Relaxed structures: bilayer ThTe2I2

The layers stand free in vacuum.

One layer alone (4 I, 4 Te and 2 Th atoms), relaxed in r2SCAN+rVV10:
10
Lattice="7.7037 0 0 -3.8519 7.1766 0 0 0 27" pbc="T T F"
Te 2.708 0 14.67
I 0.146 2.996 15.261
I 3.998 4.18 15.261
Te 4.897 0 16.307
Th 2.59 2.052 17.143
Th -1.262 5.125 17.143
Te 0.282 0 17.979
I 5.033 2.996 19.025
I 1.182 4.18 19.025
Te 2.472 0 19.615
